Relaxed structures from a DFT study of these cases:
- tetrakis(dimethylamido)hafnium adsorbed on a full inhibitor layer of ethanol (bound by EtOH + OH* → C2H5O* + H2O; 5.4 per nm²), less one molecule per cell, on amorphous Al2O3 with 7.2 OH per nm²
- the reaction [C2H5O]* + Hf(NMe2)4 → NMe2* + [C2H5O]Hf(NMe2)3 (Hf(NMe2)4 = tetrakis(dimethylamido)hafnium) at a full inhibitor layer of ethanol (bound by EtOH + OH* → C2H5O* + H2O; 5.4 per nm²), less one molecule per cell, on amorphous Al2O3 with 7.2 OH per nm²
- the reaction O-H* + Hf(NMe2)4 → O-Hf(NMe2)3* + HNMe2 (Hf(NMe2)4 = tetrakis(dimethylamido)hafnium) at a full inhibitor layer of ethanol (bound by EtOH + OH* → C2H5O* + H2O; 5.4 per nm²), less one molecule per cell, on amorphous Al2O3 with 7.2 OH per nm²
- the reaction O-H* + Hf(NMe2)4 → O-Hf(NMe2)3* + HNMe2 (Hf(NMe2)4 = tetrakis(dimethylamido)hafnium) at a full inhibitor layer of ethanol (bound by EtOH + OH* → C2H5O* + H2O; 5.4 per nm²) on amorphous Al2O3 with 7.2 OH per nm²
- the reaction [C2H5O]* + Hf(NMe2)4 → NMe2* + [C2H5O]Hf(NMe2)3 (Hf(NMe2)4 = tetrakis(dimethylamido)hafnium) at a full inhibitor layer of ethanol (bound by EtOH + OH* → C2H5O* + H2O; 5.4 per nm²) on amorphous Al2O3 with 7.2 OH per nm²
- tetrakis(dimethylamido)hafnium adsorbed on a full inhibitor layer of ethanol (bound by EtOH + OH* → C2H5O* + H2O; 5.4 per nm²) on amorphous Al2O3 with 7.2 OH per nm²

They can include metastable forms and reference structures, such as a clean host or a free molecule. Learned potentials proposed many of the starting structures, and made any amorphous part.

A slab (Al36C18H55HfN3O61), relaxed in r2SCAN+rVV10 with the first 52 atoms held:
174
Lattice="10.3634 0 0 -0.0736 10.699 0 0 0 32.5" pbc="T T F"
H 0.559 4.656 6
H 9.607 0.713 6.199
H 5.632 10.403 6.731
O 0.467 5.129 6.829
O 9.748 10.666 6.761
H 9.216 6.821 7.071
O 5.081 10.394 7.52
H 5.85 3.325 7.611
H 1.074 0.032 7.696
O 8.667 6.339 7.703
O 9.895 2.857 7.856
O 7.309 9.059 7.923
O 7.394 1.112 8.008
O 5.21 2.731 8.013
O 2.407 3.369 8.13
Al 9.449 4.684 8.081
Al 1.776 5.05 8.104
O 2.843 6.349 8.106
Al 8.641 10.293 8.097
O 1.708 0.529 8.281
Al 1.059 2.227 8.485
Al 5.694 1.061 8.626
O 7.882 4.029 8.639
O 9.609 8.793 8.656
Al 8.473 2.212 8.85
Al 5.698 9.097 8.78
Al 8.071 7.672 8.858
O 3.776 9.044 9.201
Al 3.864 3.176 9.336
O 0.419 4.942 9.326
O 9.387 0.712 9.424
Al 3.141 7.388 9.432
O 4.031 1.361 9.509
O 6.329 7.542 9.528
Al 2.936 10.63 9.5
O 5.972 10.427 9.972
Al 6.879 4.149 10.114
O 0.801 2.328 10.245
O 5.134 4.168 10.174
Al 10.305 8.272 10.16
O 1.593 7.613 10.329
O 9.011 7.104 10.36
O 7.605 2.534 10.503
O 2.728 4.054 10.619
Al 0.226 0.58 10.739
O 4.096 6.629 10.674
Al 0.954 4.024 10.781
O 1.936 10.629 10.955
O 7.274 5.504 11.122
Al 5.875 6.843 11.183
O 9.971 9.604 11.252
Al 4.009 4.947 11.604
Al 5.888 10.072 11.639
Al 8.892 5.929 11.708
O 10.076 4.566 11.963
Al 8.1 1.868 12.066
Al 2.057 7.312 12.086
O 9.783 1.285 12.237
O 6.418 8.447 12.207
O 7.016 0.53 12.486
O 2.506 5.643 12.577
O 5.221 5.973 12.652
O 0.358 7.458 12.744
O 2.924 8.615 12.734
Al 2.606 10.336 12.672
O 4.526 10.63 12.695
O 4.457 3.574 12.761
Al 10.123 9.138 12.891
O 7.561 3.127 13.131
O 2.343 1.366 13.372
O 8.642 5.963 13.507
O 0.93 10.165 13.627
Al 5.996 3.49 13.743
Al 0.416 1.203 13.788
Al 3.563 2.482 13.804
Al 5.838 0.524 13.851
Al 9.731 4.378 13.862
Al 7.12 8.539 13.913
O 8.872 8.617 13.981
O 0.15 2.878 14.328
Al 2.262 5.274 14.257
Al 5.07 6.231 14.363
O 5.184 1.999 14.475
Al 10.008 7.084 14.508
O 0.597 5.53 14.597
O 6.451 7.21 14.811
O 6.709 10.067 14.796
O 2.852 3.707 14.899
O 6.01 4.794 14.922
H 1.199 8.894 15.007
H 4.005 9.374 15.014
O 9.502 0.803 15.058
Al 7.628 5.662 15.064
O 3.42 6.386 15.073
O 8.623 4.186 15.334
O 1.048 8.017 15.418
Al 8.131 0.034 15.832
H 4.552 0.219 15.801
Al 9.265 2.55 15.756
O 8.832 6.769 15.878
C 3.907 9.997 15.911
H 2.859 10.289 16.017
O 7.58 1.725 16.214
Al 2.421 7.248 16.34
H 1.965 1.556 16.404
C 2.598 3.612 16.354
H 1.601 4.011 16.531
H 3.713 1.812 16.732
H 5.698 2.344 16.759
H 3.331 4.268 16.825
C 2.708 2.21 16.863
H 5.379 8.857 17.003
C 4.362 9.245 17.14
C 6.702 2.309 17.187
O 8.268 9.676 17.153
O 10.085 2.529 17.28
H 7.021 3.345 17.329
C 9.073 6.569 17.275
H 9.755 5.729 17.4
O 3.46 8.189 17.371
H 7.227 5.468 17.522
O 1.837 6.281 17.617
H 9.561 7.46 17.662
H 2.486 2.219 17.931
H 7.102 7.209 17.88
H 10.168 9.301 17.872
C 7.749 6.333 17.959
H 4.37 9.9 18.015
H 9.676 0.241 18.137
C 9.276 9.891 18.133
H 0.327 4.198 18.343
H 2.098 10.074 18.325
H 6.423 0.522 18.367
C 10.013 3.334 18.429
C 6.708 1.567 18.501
H 8.998 3.748 18.562
H 7.7 1.592 18.954
H 4.02 4.328 18.992
H 7.895 6.088 19.012
H 6 2.035 19.191
H 5.748 4.692 19.155
Hf 2.638 6.978 19.311
C 2.161 10.172 19.41
H 8.434 8.456 19.507
C 8.783 9.489 19.508
H 3.018 0.218 19.643
H 1.061 2.21 19.622
C 4.766 4.802 19.64
C 0.029 2.561 19.679
H 9.751 1.689 19.824
H 10.175 6.863 19.755
H 7.951 10.119 19.827
H 1.212 10.609 19.753
N 4.425 6.183 19.889
N 2.42 8.902 20.04
H 9.586 9.573 20.245
H 6.367 6.818 20.46
H 10.307 3.201 20.559
H 4.803 4.215 20.573
H 9.798 5.397 20.668
N 1.474 6 20.694
C 0.063 6.303 20.662
C 5.332 6.808 20.828
H 5.04 7.845 21.009
H 10.112 6.92 21.521
C 2.391 9.056 21.483
H 5.339 6.283 21.798
H 1.42 9.437 21.839
H 3.159 9.767 21.826
H 2.916 5.106 21.914
C 1.844 5.314 21.906
H 1.313 4.356 22.019
H 2.574 8.102 21.986
H 1.609 5.909 22.806

A slab (Al36C12H38O61), relaxed in r2SCAN+rVV10 with the first 52 atoms held:
147
Lattice="10.3634 0 0 -0.0736 10.699 0 0 0 27.5" pbc="T T F"
H 0.559 4.656 6
H 9.607 0.713 6.199
H 5.632 10.403 6.731
O 0.467 5.129 6.829
O 9.748 10.666 6.761
H 9.216 6.821 7.071
O 5.081 10.394 7.52
H 5.85 3.325 7.611
H 1.074 0.032 7.696
O 8.667 6.339 7.703
O 9.895 2.857 7.856
O 7.309 9.059 7.923
O 7.394 1.112 8.008
O 5.21 2.731 8.013
O 2.407 3.369 8.13
Al 9.449 4.684 8.081
Al 1.776 5.05 8.104
O 2.843 6.349 8.106
Al 8.641 10.293 8.097
O 1.708 0.529 8.281
Al 1.059 2.227 8.485
Al 5.694 1.061 8.626
O 7.882 4.029 8.639
O 9.609 8.793 8.656
Al 8.473 2.212 8.85
Al 5.698 9.097 8.78
Al 8.071 7.672 8.858
O 3.776 9.044 9.201
Al 3.864 3.176 9.336
O 0.419 4.942 9.326
O 9.387 0.712 9.424
Al 3.141 7.388 9.432
O 4.031 1.361 9.509
O 6.329 7.542 9.528
Al 2.936 10.63 9.5
O 5.972 10.427 9.972
Al 6.879 4.149 10.114
O 0.801 2.328 10.245
O 5.134 4.168 10.174
Al 10.305 8.272 10.16
O 1.593 7.613 10.329
O 9.011 7.104 10.36
O 7.605 2.534 10.503
O 2.728 4.054 10.619
Al 0.226 0.58 10.739
O 4.096 6.629 10.674
Al 0.954 4.024 10.781
O 1.936 10.629 10.955
O 7.274 5.504 11.122
Al 5.875 6.843 11.183
O 9.971 9.604 11.252
Al 4.009 4.947 11.604
Al 5.903 10.077 11.649
Al 8.897 5.924 11.711
O 10.077 4.549 11.95
Al 8.09 1.875 12.074
Al 2.037 7.258 12.056
O 9.777 1.286 12.226
O 6.441 8.457 12.217
O 7.016 0.532 12.505
O 2.531 5.639 12.628
O 2.908 8.626 12.599
Al 2.603 10.367 12.632
O 5.216 6.023 12.678
O 0.349 7.433 12.691
O 4.524 10.626 12.717
O 4.485 3.575 12.755
Al 10.128 9.12 12.883
O 7.553 3.127 13.142
O 2.344 1.364 13.32
O 8.694 5.94 13.511
O 0.951 10.155 13.594
Al 3.604 2.439 13.742
H 3.855 8.442 13.678
Al 0.422 1.195 13.761
Al 6 3.527 13.789
Al 9.738 4.35 13.848
Al 5.858 0.507 13.891
Al 7.143 8.528 13.937
O 8.915 8.602 14.012
O 0.155 2.853 14.324
Al 2.297 5.183 14.316
Al 5.1 6.416 14.407
O 5.183 1.981 14.498
Al 10.073 7.036 14.476
O 0.626 5.475 14.576
O 4.324 8.263 14.581
O 6.736 10.05 14.825
O 2.818 3.566 14.867
O 6.031 4.844 14.933
O 6.667 7.154 14.856
H 1.13 8.955 14.943
O 9.529 0.772 15.02
Al 7.683 5.649 15.089
O 1.234 8.011 15.201
O 8.638 4.145 15.325
O 3.448 6.105 15.254
Al 9.265 2.512 15.748
Al 2.988 7.776 15.69
Al 8.125 10.67 15.816
O 9.012 6.68 15.942
O 7.613 1.644 16.212
H 2.233 2.121 16.23
C 2.431 3.198 16.225
H 1.482 3.687 16.431
H 4.458 3.141 16.908
H 5.117 0.832 16.986
H 10.205 5.382 17.023
H 6.384 3.016 17.095
O 8.453 9.642 17.137
C 3.508 3.577 17.207
C 9.573 6.26 17.191
H 5.75 8.409 17.177
O 9.938 2.499 17.322
H 3.628 4.658 17.258
O 3.004 8.349 17.277
C 6.862 2.067 17.354
H 0.065 9.154 17.516
H 10.195 7.073 17.572
C 5.85 1.025 17.774
H 7.898 5.055 17.817
H 5.206 6.845 17.819
H 10.066 0.12 17.892
C 9.626 9.784 17.924
H 6.351 0.086 18.024
C 5.282 7.916 18.034
H 7.566 2.258 18.168
H 3.245 3.199 18.196
C 8.461 5.931 18.158
H 7.786 6.782 18.253
C 3.914 8.494 18.336
C 0.267 2.801 18.478
H 0.647 3.838 18.462
H 1.154 2.15 18.568
H 4.01 9.56 18.577
H 5.309 1.367 18.659
H 5.95 8.04 18.889
H 8.866 5.691 19.144
H 3.494 8.007 19.224
H 9.022 8.351 19.422
C 9.343 9.392 19.36
C 9.779 2.619 19.724
H 8.919 3.291 19.707
H 9.412 1.592 19.788
H 8.546 10.014 19.775
H 10.237 9.516 19.977
H 0 2.832 20.623

A slab (Al36C20H62HfN4O61), relaxed in r2SCAN+rVV10 with the first 52 atoms held:
184
Lattice="10.3634 0 0 -0.0736 10.699 0 0 0 32.5" pbc="T T F"
H 0.559 4.656 6
H 9.607 0.713 6.199
H 5.632 10.403 6.731
O 0.467 5.129 6.829
O 9.748 10.666 6.761
H 9.216 6.821 7.071
O 5.081 10.394 7.52
H 5.85 3.325 7.611
H 1.074 0.032 7.696
O 8.667 6.339 7.703
O 9.895 2.857 7.856
O 7.309 9.059 7.923
O 7.394 1.112 8.008
O 5.21 2.731 8.013
O 2.407 3.369 8.13
Al 9.449 4.684 8.081
Al 1.776 5.05 8.104
O 2.843 6.349 8.106
Al 8.641 10.293 8.097
O 1.708 0.529 8.281
Al 1.059 2.227 8.485
Al 5.694 1.061 8.626
O 7.882 4.029 8.639
O 9.609 8.793 8.656
Al 8.473 2.212 8.85
Al 5.698 9.097 8.78
Al 8.071 7.672 8.858
O 3.776 9.044 9.201
Al 3.864 3.176 9.336
O 0.419 4.942 9.326
O 9.387 0.712 9.424
Al 3.141 7.388 9.432
O 4.031 1.361 9.509
O 6.329 7.542 9.528
Al 2.936 10.63 9.5
O 5.972 10.427 9.972
Al 6.879 4.149 10.114
O 0.801 2.328 10.245
O 5.134 4.168 10.174
Al 10.305 8.272 10.16
O 1.593 7.613 10.329
O 9.011 7.104 10.36
O 7.605 2.534 10.503
O 2.728 4.054 10.619
Al 0.226 0.58 10.739
O 4.096 6.629 10.674
Al 0.954 4.024 10.781
O 1.936 10.629 10.955
O 7.274 5.504 11.122
Al 5.875 6.843 11.183
O 9.971 9.604 11.252
Al 4.009 4.947 11.604
Al 5.904 10.076 11.646
Al 8.895 5.919 11.706
O 10.072 4.547 11.945
Al 8.1 1.881 12.072
Al 2.061 7.269 12.064
O 9.776 1.275 12.227
O 6.442 8.458 12.215
O 7.017 0.544 12.489
O 2.531 5.641 12.62
O 2.932 8.616 12.648
Al 2.604 10.348 12.637
O 4.506 3.57 12.725
O 5.207 6.034 12.69
O 0.373 7.441 12.714
O 4.529 10.628 12.716
Al 10.129 9.122 12.881
O 7.587 3.142 13.153
O 2.343 1.351 13.306
O 8.687 5.936 13.506
O 0.956 10.141 13.59
Al 3.612 2.43 13.695
Al 0.42 1.173 13.758
Al 6.011 3.543 13.763
Al 9.716 4.344 13.845
Al 5.868 0.513 13.873
H 3.775 8.43 13.893
Al 7.146 8.524 13.932
O 8.909 8.613 13.993
O 0.11 2.833 14.302
Al 2.291 5.21 14.31
Al 5.055 6.436 14.429
O 5.199 1.993 14.467
Al 10.099 7.031 14.463
O 0.611 5.453 14.573
O 2.769 3.551 14.783
O 4.27 8.232 14.764
O 6.748 10.061 14.807
O 6.036 4.842 14.924
O 6.641 7.161 14.856
H 1.207 8.855 14.992
O 9.553 0.744 15.052
Al 7.677 5.663 15.078
O 3.438 6.067 15.289
O 1.242 7.927 15.308
O 8.654 4.167 15.375
H 2.262 0.169 15.72
Al 9.274 2.503 15.735
Al 8.122 10.665 15.825
O 8.984 6.759 15.877
Al 2.981 7.732 16.018
H 1.644 2.363 16.06
C 2.335 3.197 16.118
H 4.492 10.516 16.135
O 7.65 1.651 16.227
H 1.755 4.04 16.502
H 3.928 1.903 16.719
H 5.859 2.464 16.722
H 0.946 10.051 16.685
C 1.957 10.455 16.715
H 4.301 3.625 16.821
C 3.524 2.879 16.975
H 5.388 5.59 17.083
N 2.929 9.423 17.079
O 8.36 9.601 17.14
C 4.269 10.018 17.089
C 6.817 2.29 17.195
H -0.035 5.998 17.218
C 9.471 6.679 17.201
H 5.049 9.265 17.24
O 10.02 2.411 17.315
H 2.021 0.588 17.42
H 7.254 3.271 17.407
H 9.822 7.669 17.502
H 3.055 5.05 17.644
H 7.973 5.245 17.756
O 3.116 7.093 17.764
H 4.441 0.08 17.872
H 10.17 4.377 17.896
H 3.242 2.865 18.028
C 5.063 5.695 18.119
C 8.35 6.215 18.096
H 7.549 6.951 18.053
C 3.561 5.813 18.221
H 6.358 0.475 18.268
C 10.335 3.366 18.278
H 10.018 9.507 18.373
C 8.994 9.915 18.361
H 9.193 0.3 18.469
C 6.658 1.502 18.472
H 1.045 3.312 18.531
H 5.529 6.581 18.548
H 5.427 4.823 18.671
H 7.579 1.469 19.047
H 5.886 1.97 19.091
H 0.86 6.079 19.061
H 8.664 6.095 19.132
H 3.324 1.041 19.237
H 1.647 1.579 19.322
H 3.249 5.708 19.263
Hf 2.858 8.677 19.279
H 7.139 9.36 19.293
H 8.484 3.404 19.405
C 8.204 9.337 19.528
C 9.543 3.196 19.565
H 8.478 8.3 19.724
C 2.417 0.993 19.842
H 9.64 2.175 19.94
C 0.969 6.224 20.135
N 1.915 10.329 20.063
H 9.909 3.876 20.338
N 4.635 8.791 20.301
H 4.859 0.195 20.437
N 1.832 7.337 20.421
H 8.371 9.904 20.444
H 0.053 0.303 20.56
H 1.36 5.286 20.563
H -0.035 6.37 20.565
H 4.746 6.703 20.62
H 2.631 1.509 20.793
H 6.286 7.558 20.811
C 0.768 10.344 20.948
C 5.2 7.631 20.972
C 5.045 9.998 20.999
H 0.346 9.348 21.059
H 6.13 10.017 21.156
H 1.112 0.028 21.946
C 2.016 7.476 21.857
H 4.569 10.076 21.99
H 5.036 7.681 22.06
H 2.633 8.345 22.096
H 2.501 6.586 22.285
H 1.053 7.602 22.374

A slab (Al36C12H39NO60), relaxed in r2SCAN+rVV10 with the first 52 atoms held:
148
Lattice="10.3634 0 0 -0.0736 10.699 0 0 0 32.5" pbc="T T F"
H 0.559 4.656 6
H 9.607 0.713 6.199
H 5.632 10.403 6.731
O 0.467 5.129 6.829
O 9.748 10.666 6.761
H 9.216 6.821 7.071
O 5.081 10.394 7.52
H 5.85 3.325 7.611
H 1.074 0.032 7.696
O 8.667 6.339 7.703
O 9.895 2.857 7.856
O 7.309 9.059 7.923
O 7.394 1.112 8.008
O 5.21 2.731 8.013
O 2.407 3.369 8.13
Al 9.449 4.684 8.081
Al 1.776 5.05 8.104
O 2.843 6.349 8.106
Al 8.641 10.293 8.097
O 1.708 0.529 8.281
Al 1.059 2.227 8.485
Al 5.694 1.061 8.626
O 7.882 4.029 8.639
O 9.609 8.793 8.656
Al 8.473 2.212 8.85
Al 5.698 9.097 8.78
Al 8.071 7.672 8.858
O 3.776 9.044 9.201
Al 3.864 3.176 9.336
O 0.419 4.942 9.326
O 9.387 0.712 9.424
Al 3.141 7.388 9.432
O 4.031 1.361 9.509
O 6.329 7.542 9.528
Al 2.936 10.63 9.5
O 5.972 10.427 9.972
Al 6.879 4.149 10.114
O 0.801 2.328 10.245
O 5.134 4.168 10.174
Al 10.305 8.272 10.16
O 1.593 7.613 10.329
O 9.011 7.104 10.36
O 7.605 2.534 10.503
O 2.728 4.054 10.619
Al 0.226 0.58 10.739
O 4.096 6.629 10.674
Al 0.954 4.024 10.781
O 1.936 10.629 10.955
O 7.274 5.504 11.122
Al 5.875 6.843 11.183
O 9.971 9.604 11.252
Al 4.009 4.947 11.604
Al 5.9 10.078 11.647
Al 8.896 5.92 11.713
O 10.085 4.552 11.958
Al 8.091 1.877 12.077
Al 2.038 7.252 12.059
O 9.775 1.282 12.231
O 6.44 8.458 12.215
O 7.008 0.539 12.501
O 2.529 5.632 12.636
O 2.897 8.629 12.598
Al 2.595 10.371 12.632
O 4.494 3.571 12.734
O 5.223 6.013 12.668
O 0.358 7.438 12.71
O 4.516 10.627 12.709
Al 10.12 9.123 12.885
O 7.57 3.132 13.153
O 2.332 1.367 13.315
O 8.701 5.936 13.517
H 3.877 8.436 13.641
O 0.943 10.156 13.607
Al 3.602 2.441 13.714
Al 0.402 1.188 13.776
Al 6.003 3.526 13.777
Al 5.848 0.508 13.884
Al 9.743 4.357 13.865
Al 7.134 8.534 13.941
O 8.906 8.603 14.006
O 0.136 2.846 14.339
Al 2.304 5.18 14.335
Al 5.105 6.416 14.39
O 5.177 1.987 14.477
Al 10.086 7.044 14.484
O 4.361 8.257 14.534
O 0.633 5.478 14.601
O 6.723 10.057 14.82
O 2.844 3.562 14.869
O 6.037 4.841 14.922
O 6.665 7.153 14.858
H 1.142 8.966 14.937
O 9.49 0.763 15.032
Al 7.683 5.656 15.086
O 3.464 6.119 15.231
O 1.247 8.033 15.239
O 8.651 4.168 15.365
Al 9.238 2.512 15.748
Al 3.026 7.802 15.668
Al 8.145 0 15.847
O 8.999 6.72 15.924
O 7.561 1.689 16.18
H 2.932 2.015 16.227
C 2.597 3.058 16.218
H 1.522 3.054 16.373
H 4.923 1.124 16.8
H 6.366 3.142 16.982
H 4.391 3.966 16.985
H 5.385 8.09 17.144
H 9.955 5.456 17.24
C 9.455 6.43 17.241
O 8.244 9.695 17.211
C 6.761 2.163 17.27
O 9.967 2.367 17.307
C 3.342 3.856 17.26
N 3.304 8.388 17.324
H 2.918 4.853 17.385
H 10.183 7.193 17.527
C 5.649 1.197 17.609
H 6.052 0.202 17.802
H 1.343 8.917 17.818
H 7.575 5.626 17.929
C 4.62 8.237 17.913
H 7.42 2.303 18.132
H 7.744 7.389 18.099
H 3.275 3.332 18.215
H 0.63 3.937 18.176
C 8.27 6.437 18.181
H 9.785 0.016 18.268
C 2.312 8.776 18.296
C 0.188 2.958 18.419
C 9.011 9.876 18.381
H 5.127 1.528 18.51
H 4.906 9.133 18.479
H 4.673 7.387 18.613
H 9.61 8.973 18.552
H 1.024 2.326 18.764
H 2.583 9.725 18.784
H 2.189 8.03 19.1
H 8.586 6.284 19.215
H 8.755 3.796 19.277
H 7.635 0.335 19.5
C 9.577 3.141 19.57
C 8.123 10.103 19.591
H 7.408 9.284 19.698
H 9.16 2.179 19.875
H 10.081 3.587 20.431
H 8.725 10.157 20.503

A molecule (C8H23HfN3O), relaxed in r2SCAN+rVV10:
36
C8H23HfN3O
C -1.154 -3.424 -0.981
C 0.28 -2.995 -1.23
O 0.485 -1.659 -0.876
H -1.841 -2.822 -1.578
H -1.412 -3.293 0.072
H -1.298 -4.474 -1.244
H 0.966 -3.631 -0.655
H 0.532 -3.129 -2.29
Hf 0.248 0.084 -0.067
C -0.285 2.742 -1.675
N 0.515 1.562 -1.436
C 1.592 1.432 -2.397
H 0.314 3.661 -1.592
H -0.727 2.736 -2.684
H -1.098 2.805 -0.95
H 2.171 0.521 -2.214
H 2.29 2.281 -2.344
H 1.216 1.38 -3.43
C -2.056 0.573 2.074
N -1.603 0.312 0.728
C -2.704 0.105 -0.191
H -1.202 0.718 2.739
H -2.662 -0.256 2.469
H -2.679 1.479 2.122
H -2.334 -0.087 -1.206
H -3.33 -0.753 0.096
H -3.358 0.988 -0.249
C 1.718 -0.745 2.38
N 1.562 0.357 1.453
C 2.461 1.449 1.749
H 2.738 -1.157 2.366
H 1.498 -0.441 3.415
H 1.033 -1.565 2.131
H 2.33 2.254 1.024
H 2.278 1.861 2.752
H 3.514 1.13 1.718

A slab (Al36C18H58HfN4O61), relaxed in r2SCAN+rVV10 with the first 52 atoms held:
178
Lattice="10.3634 0 0 -0.0736 10.699 0 0 0 32.5" pbc="T T F"
H 0.559 4.656 6
H 9.607 0.713 6.199
H 5.632 10.403 6.731
O 0.467 5.129 6.829
O 9.748 10.666 6.761
H 9.216 6.821 7.071
O 5.081 10.394 7.52
H 5.85 3.325 7.611
H 1.074 0.032 7.696
O 8.667 6.339 7.703
O 9.895 2.857 7.856
O 7.309 9.059 7.923
O 7.394 1.112 8.008
O 5.21 2.731 8.013
O 2.407 3.369 8.13
Al 9.449 4.684 8.081
Al 1.776 5.05 8.104
O 2.843 6.349 8.106
Al 8.641 10.293 8.097
O 1.708 0.529 8.281
Al 1.059 2.227 8.485
Al 5.694 1.061 8.626
O 7.882 4.029 8.639
O 9.609 8.793 8.656
Al 8.473 2.212 8.85
Al 5.698 9.097 8.78
Al 8.071 7.672 8.858
O 3.776 9.044 9.201
Al 3.864 3.176 9.336
O 0.419 4.942 9.326
O 9.387 0.712 9.424
Al 3.141 7.388 9.432
O 4.031 1.361 9.509
O 6.329 7.542 9.528
Al 2.936 10.63 9.5
O 5.972 10.427 9.972
Al 6.879 4.149 10.114
O 0.801 2.328 10.245
O 5.134 4.168 10.174
Al 10.305 8.272 10.16
O 1.593 7.613 10.329
O 9.011 7.104 10.36
O 7.605 2.534 10.503
O 2.728 4.054 10.619
Al 0.226 0.58 10.739
O 4.096 6.629 10.674
Al 0.954 4.024 10.781
O 1.936 10.629 10.955
O 7.274 5.504 11.122
Al 5.875 6.843 11.183
O 9.971 9.604 11.252
Al 4.009 4.947 11.604
Al 5.874 10.121 11.636
Al 8.897 5.923 11.705
O 10.082 4.564 11.962
Al 8.006 1.818 12.095
Al 2 7.273 12.081
O 9.719 1.301 12.202
O 6.354 8.456 12.197
O 4.382 10.569 12.488
O 6.865 0.551 12.594
O 2.492 5.644 12.6
O 5.233 5.972 12.623
O 0.294 7.436 12.673
Al 2.551 10.423 12.687
O 4.504 3.576 12.75
Al 10.113 9.149 12.904
O 2.749 8.549 13.046
O 7.592 3.122 13.17
O 2.294 1.48 13.312
O 8.639 5.927 13.516
O 0.903 10.259 13.525
Al 0.36 1.24 13.729
Al 3.52 2.569 13.774
Al 6.005 3.374 13.782
Al 9.718 4.349 13.856
Al 7.074 8.532 13.871
O 8.818 8.614 13.929
Al 5.388 0.264 14.011
Al 2.271 5.426 14.337
Al 5.134 6.184 14.323
O 0.143 2.872 14.358
Al 9.957 7.051 14.442
O 5.069 1.933 14.495
O 0.574 5.521 14.59
O 6.498 7.17 14.803
O 6.606 9.998 14.81
O 2.922 3.848 14.904
O 6.025 4.746 14.92
O 3.502 6.637 14.888
Al 2.815 8.39 14.912
O 3.859 10.039 14.869
O 9.416 0.795 14.963
Al 7.651 5.642 15.103
O 0.976 8.064 15.151
O 8.621 4.168 15.374
Al 8.017 10.653 15.72
Al 9.256 2.511 15.751
H 3.717 10.25 15.804
O 8.854 6.795 15.923
H 0.917 8.216 16.107
C 2.718 3.412 16.296
H 8.521 7.649 16.282
O 7.666 1.592 16.393
H 3.068 2.374 16.351
H 1.648 3.409 16.502
O 2.792 8.656 16.687
O 8.378 9.375 16.849
H 6.25 2.965 16.934
H 4.565 4.303 16.943
H 5.14 0.749 17.021
O 10.225 2.591 17.184
C 3.513 4.29 17.228
H 3.14 5.316 17.224
H 4.76 8.834 17.331
C 6.771 2.11 17.375
H 10.105 10.32 17.516
H 6.816 6.223 17.569
H 10.115 8.559 17.602
C 3.778 8.447 17.66
C 9.482 9.446 17.744
C 5.78 1.07 17.845
H 3.926 7.368 17.835
H 9.951 6.05 17.881
H 0.88 4.867 18.015
H 7.815 4.864 18.135
H 7.361 2.48 18.221
H 3.427 3.914 18.25
H 1.243 6.602 18.187
H 6.287 0.19 18.25
H 1.407 0.815 18.399
C 6.981 5.522 18.409
C 0.506 5.815 18.423
C 10.123 2.207 18.517
H 6.075 4.903 18.491
H 5.14 1.487 18.626
H 9.342 1.442 18.66
H 3.265 10.198 18.808
C 1.086 1.655 19.019
H 1.858 2.426 18.97
C 3.366 9.121 18.957
H 9.832 3.065 19.144
H 6.161 7.977 19.13
C 9.03 9.464 19.19
H 2.396 8.737 19.281
H 8.503 8.539 19.429
H 8.361 10.306 19.385
N 7.251 6.244 19.631
N 0.268 5.729 19.85
H 4.093 8.95 19.753
C 6.218 7.211 19.918
H 9.894 9.553 19.854
H 5.225 6.737 19.981
H 1.013 1.313 20.055
H 1.936 4.501 20.321
H 2.238 6.247 20.413
C 1.48 5.467 20.592
H 7.031 2.227 20.694
Hf 8.821 5.648 20.773
H 6.294 3.836 20.856
H 6.417 7.715 20.866
H 9.357 1.905 21.343
C 7.017 3.147 21.303
N 8.326 3.754 21.377
H 1.285 5.449 21.671
H 0.15 7.996 21.77
C 9.296 2.834 21.931
H 10.297 3.276 21.943
H 6.639 2.861 22.298
N 8.885 6.841 22.419
C 9.825 7.925 22.616
H 9.313 8.894 22.713
H 9.045 2.549 22.964
H 7.318 5.843 23.396
H 0.061 7.782 23.529
C 7.998 6.685 23.552
H 7.387 7.585 23.717
H 8.554 6.495 24.483
